Relaxed structures: P42/mnm MnF2(110) on I-42d MgSiAs2(110)

4 cells of MnF2(110) on 2 of MgSiAs2(110), with [001] along [1-11]; the film is strained by +3.0% and −3.9% in the plane and +0.5% along its normal. The learned potential PET-MAD placed the film on the substrate, for up to three pairs of terminations. DFT then relaxed up to 6 Å on each side of the interface, with the rest of the substrate held and the rest of the film rigid, and the same atoms of each slab alone.

The interface (44 As, 96 F, 22 Mg, 48 Mn and 22 Si atoms), relaxed in r2SCAN+rVV10:
232
Lattice="6.7728 0 0 -3.2633 13.1466 0 0 0 56" pbc="T T F"
As 2.392 0.627 6.604
As 0.76 7.2 6.604
As 5.247 4.167 7.037
As 3.615 10.74 7.037
Mg 2.841 3.062 7.389
Mg 1.21 9.635 7.389
Si -1.135 6.445 7.483
Si -2.767 13.018 7.483
As 5.782 0.911 8.932
As 4.151 7.484 8.932
Mg 3.322 0.008 9.021
Mg 1.69 6.581 9.021
Si -0.794 3.27 9.096
Si -2.426 9.843 9.096
As 1.436 4.006 9.33
As -0.196 10.579 9.33
As 4.841 3.976 11.057
As 3.209 10.549 11.057
Si 2.594 3.285 11.234
Mg 5.123 6.568 11.213
Si 0.962 9.859 11.234
Mg 3.491 13.141 11.213
As 2.433 0.935 11.344
As 0.802 7.508 11.344
As 1.613 4.227 13.148
As -0.019 10.8 13.148
Si 3.386 0 13.298
Mg -0.816 3.287 13.298
Si 1.755 6.573 13.298
Mg -2.447 9.86 13.298
As 5.63 0.703 13.449
As 3.998 7.276 13.449
As 2.243 0.703 15.234
As 0.611 7.276 15.234
Si 0 0 15.384
Mg 2.571 3.287 15.384
Si -1.632 6.573 15.384
Mg 0.939 9.86 15.384
As 4.999 4.227 15.535
As 3.367 10.8 15.535
As 5.815 0.94 17.32
As 4.183 7.513 17.32
Mg 3.386 0 17.471
Si -0.816 3.287 17.471
Mg 1.755 6.573 17.471
Si -2.447 9.86 17.471
As 1.427 3.99 17.621
As -0.204 10.563 17.621
As 4.814 3.99 19.407
As 3.182 10.563 19.407
Mg 0 0 19.557
Si 2.571 3.287 19.557
Mg -1.632 6.573 19.557
Si 0.939 9.86 19.557
As 2.429 0.94 19.707
As 0.797 7.513 19.707
As 1.613 4.227 21.493
As -0.019 10.8 21.493
Si 3.386 0 21.643
Mg -0.816 3.287 21.643
Si 1.755 6.573 21.643
Mg -2.447 9.86 21.643
As 5.63 0.703 21.794
As 3.998 7.276 21.794
As 2.291 0.649 23.592
Mg 2.73 3.24 23.635
As 0.647 7.252 23.6
Si 0.026 0.013 23.727
Mg 1.003 9.838 23.684
Si -1.631 6.637 23.773
As 5.091 4.294 23.915
As 3.388 10.819 23.942
As 5.894 1.046 25.631
Mg 3.534 0.059 25.814
Si -0.618 3.401 25.816
As 4.229 7.534 25.777
As 1.699 3.856 25.919
Mg 1.828 6.627 25.851
Si 4.284 9.919 25.939
As -0.158 10.431 25.964
As 2.378 1.905 27.302
As 0.545 8.476 27.302
Mg 0.301 0.324 27.797
As 5.513 4.17 27.92
As 3.454 10.842 27.957
Mg -1.437 6.888 28.199
Si 1.113 10.515 28.232
Si 3.291 3.755 28.337
F 3.9 7.139 29.508
F 0.034 0.678 29.622
F 3.529 0.545 29.685
F -0.064 6.842 29.664
Mn 1.896 7.13 30.66
Mn 3.684 10.385 30.725
Mn 0.024 3.9 30.817
F 1.966 9.127 30.76
F -1.358 9.173 30.819
Mn 0.288 10.54 30.755
Mn 1.844 0.607 30.898
Mn 3.422 3.871 30.916
F -1.462 11.71 30.884
Mn 5.152 0.579 30.975
F 1.692 2.637 30.989
F 5.143 2.628 31.034
F 1.728 5.157 30.964
F 5.124 5.144 31.11
F 2.053 11.685 31.079
Mn -1.481 7.181 31.271
F 0.149 0.586 32.22
F 0.355 7.241 32.229
F 3.438 7.176 32.193
F 3.471 0.581 32.278
F 0.14 3.891 32.93
F 3.664 10.322 32.873
F 0.254 10.422 32.875
F 3.495 3.859 32.97
Mn 5.236 3.856 34.249
F 5.277 5.886 34.174
F -1.476 8.391 34.16
Mn -1.443 10.418 34.23
Mn 1.952 10.43 34.19
Mn 0.147 0.564 34.275
Mn 3.527 0.559 34.31
F 1.834 1.834 34.319
F 5.226 1.84 34.281
Mn 1.828 3.847 34.27
F 1.901 5.866 34.331
Mn 0.238 7.143 34.289
Mn 3.571 7.147 34.281
F -1.436 12.427 34.281
F 1.963 12.437 34.265
F 1.912 8.425 34.357
F 0.17 3.853 35.599
F 3.557 3.853 35.599
F 0.232 10.427 35.599
F 3.618 10.427 35.599
F 0.14 0.567 36.34
F 3.526 0.567 36.34
F 0.201 7.14 36.34
F 3.588 7.14 36.34
Mn 1.833 0.567 37.688
Mn 5.219 0.567 37.688
F 1.851 2.565 37.688
F 5.238 2.565 37.688
Mn 0.17 3.853 37.688
Mn 3.557 3.853 37.688
F 1.876 5.142 37.688
F 5.262 5.142 37.688
Mn -1.492 7.14 37.688
Mn 1.894 7.14 37.688
F -1.473 9.138 37.688
F 1.913 9.138 37.688
Mn 0.232 10.427 37.688
Mn 3.618 10.427 37.688
F -1.449 11.716 37.688
F 1.937 11.716 37.688
F 0.14 0.567 39.035
F 3.526 0.567 39.035
F 0.201 7.14 39.035
F 3.588 7.14 39.035
F 0.17 3.853 39.777
F 3.557 3.853 39.777
F 0.232 10.427 39.777
F 3.618 10.427 39.777
Mn 0.14 0.567 41.124
Mn 3.526 0.567 41.124
F 1.845 1.856 41.124
F 5.231 1.856 41.124
Mn 1.864 3.853 41.124
Mn 5.25 3.853 41.124
F 1.882 5.851 41.124
F 5.269 5.851 41.124
Mn 0.201 7.14 41.124
Mn 3.588 7.14 41.124
F -1.48 8.429 41.124
F 1.906 8.429 41.124
Mn -1.461 10.427 41.124
Mn 1.925 10.427 41.124
F -1.443 12.425 41.124
F 1.944 12.425 41.124
F 0.17 3.853 42.472
F 3.557 3.853 42.472
F 0.232 10.427 42.472
F 3.618 10.427 42.472
F 0.14 0.567 43.214
F 3.526 0.567 43.214
F 0.201 7.14 43.214
F 3.588 7.14 43.214
Mn 1.833 0.567 44.561
Mn 5.219 0.567 44.561
F 1.851 2.565 44.561
F 5.238 2.565 44.561
Mn 0.17 3.853 44.561
Mn 3.557 3.853 44.561
F 1.876 5.142 44.561
F 5.262 5.142 44.561
Mn -1.492 7.14 44.561
Mn 1.894 7.14 44.561
F -1.473 9.138 44.561
F 1.913 9.138 44.561
Mn 0.232 10.427 44.561
Mn 3.618 10.427 44.561
F -1.449 11.716 44.561
F 1.937 11.716 44.561
F 0.14 0.567 45.909
F 3.526 0.567 45.909
F 0.201 7.14 45.909
F 3.588 7.14 45.909
F 0.17 3.853 46.65
F 3.557 3.853 46.65
F 0.232 10.427 46.65
F 3.618 10.427 46.65
Mn 0.14 0.567 47.998
Mn 3.526 0.567 47.998
F 1.845 1.856 47.998
F 5.231 1.856 47.998
Mn 1.864 3.853 47.998
Mn 5.25 3.853 47.998
F 1.882 5.851 47.998
F 5.269 5.851 47.998
Mn 0.201 7.14 47.998
Mn 3.588 7.14 47.998
F -1.48 8.429 47.998
F 1.906 8.429 47.998
Mn -1.461 10.427 47.998
Mn 1.925 10.427 47.998
F -1.443 12.425 47.998
F 1.944 12.425 47.998
F 0.17 3.853 49.346
F 3.557 3.853 49.346
F 0.232 10.427 49.346
F 3.618 10.427 49.346

The strained slab of P42/mnm MnF2(110) alone (96 F and 48 Mn atoms), relaxed in r2SCAN+rVV10:
144
Lattice="6.7728 0 0 -3.2633 13.1466 0 0 0 33.6" pbc="T T F"
F 0.206 0.556 6.97
F 3.592 0.556 6.97
F 0.268 7.132 6.97
F 3.655 7.133 6.97
Mn 1.899 0.559 8.099
Mn 5.285 0.559 8.099
Mn -1.425 7.131 8.099
Mn 1.961 7.131 8.099
F 1.927 2.633 8.174
F 5.313 2.633 8.174
F 1.94 5.057 8.175
F 5.326 5.057 8.175
F -1.402 9.206 8.172
F 1.984 9.206 8.172
F -1.39 11.631 8.173
F 1.997 11.631 8.173
Mn 0.24 3.845 8.331
Mn 3.626 3.845 8.331
Mn 0.297 10.418 8.331
Mn 3.684 10.418 8.331
F 0.206 0.559 9.576
F 3.592 0.559 9.576
F 0.268 7.133 9.576
F 3.654 7.133 9.576
F 0.238 3.843 10.348
F 3.624 3.843 10.348
F 0.299 10.417 10.348
F 3.685 10.417 10.348
Mn 0.208 0.557 11.626
Mn 3.594 0.557 11.626
Mn 0.269 7.131 11.626
Mn 3.656 7.131 11.626
F 1.905 1.835 11.669
F 5.292 1.835 11.669
Mn 1.931 3.844 11.703
Mn 5.317 3.844 11.703
F -1.428 5.853 11.668
F 1.958 5.853 11.668
F -1.419 8.408 11.668
F 1.967 8.408 11.668
Mn -1.394 10.417 11.703
Mn 1.992 10.417 11.703
F -1.367 12.426 11.669
F 2.019 12.426 11.669
F 0.237 3.845 12.993
F 3.624 3.845 12.993
F 0.299 10.418 12.993
F 3.685 10.418 12.993
F 0.207 0.558 13.734
F 3.593 0.558 13.734
F 0.268 7.131 13.734
F 3.655 7.131 13.734
Mn 1.9 0.558 15.082
Mn 5.286 0.558 15.082
F 1.918 2.556 15.082
F 5.305 2.556 15.082
Mn 0.237 3.845 15.082
Mn 3.624 3.845 15.082
F 1.943 5.133 15.082
F 5.329 5.133 15.082
Mn -1.425 7.131 15.082
Mn 1.961 7.131 15.082
F -1.406 9.129 15.082
F 1.98 9.129 15.082
Mn 0.299 10.418 15.082
Mn 3.685 10.418 15.082
F -1.382 11.707 15.082
F 2.004 11.707 15.082
F 0.207 0.558 16.429
F 3.593 0.558 16.429
F 0.268 7.131 16.429
F 3.655 7.131 16.429
F 0.237 3.845 17.171
F 3.624 3.845 17.171
F 0.299 10.418 17.171
F 3.685 10.418 17.171
Mn 0.207 0.558 18.518
Mn 3.593 0.558 18.518
F 1.912 1.847 18.518
F 5.298 1.847 18.518
Mn 1.931 3.845 18.518
Mn 5.317 3.845 18.518
F -1.437 5.843 18.518
F 1.949 5.843 18.518
Mn 0.268 7.131 18.518
Mn 3.655 7.131 18.518
F -1.413 8.42 18.518
F 1.973 8.42 18.518
Mn -1.394 10.418 18.518
Mn 1.992 10.418 18.518
F -1.376 12.416 18.518
F 2.011 12.416 18.518
F 0.237 3.845 19.866
F 3.624 3.845 19.866
F 0.299 10.418 19.866
F 3.685 10.418 19.866
F 0.207 0.558 20.607
F 3.593 0.558 20.607
F 0.268 7.131 20.607
F 3.655 7.131 20.607
Mn 1.9 0.558 21.955
Mn 5.286 0.558 21.955
F 1.918 2.556 21.955
F 5.305 2.556 21.955
Mn 0.237 3.845 21.955
Mn 3.624 3.845 21.955
F 1.943 5.133 21.955
F 5.329 5.133 21.955
Mn -1.425 7.131 21.955
Mn 1.961 7.131 21.955
F -1.406 9.129 21.955
F 1.98 9.129 21.955
Mn 0.299 10.418 21.955
Mn 3.685 10.418 21.955
F -1.382 11.707 21.955
F 2.004 11.707 21.955
F 0.207 0.558 23.303
F 3.593 0.558 23.303
F 0.268 7.131 23.303
F 3.655 7.131 23.303
F 0.237 3.845 24.044
F 3.624 3.845 24.044
F 0.299 10.418 24.044
F 3.685 10.418 24.044
Mn 0.207 0.558 25.392
Mn 3.593 0.558 25.392
F 1.912 1.847 25.392
F 5.298 1.847 25.392
Mn 1.931 3.845 25.392
Mn 5.317 3.845 25.392
F -1.437 5.843 25.392
F 1.949 5.843 25.392
Mn 0.268 7.131 25.392
Mn 3.655 7.131 25.392
F -1.413 8.42 25.392
F 1.973 8.42 25.392
Mn -1.394 10.418 25.392
Mn 1.992 10.418 25.392
F -1.376 12.416 25.392
F 2.011 12.416 25.392
F 0.237 3.845 26.739
F 3.624 3.845 26.739
F 0.299 10.418 26.739
F 3.685 10.418 26.739
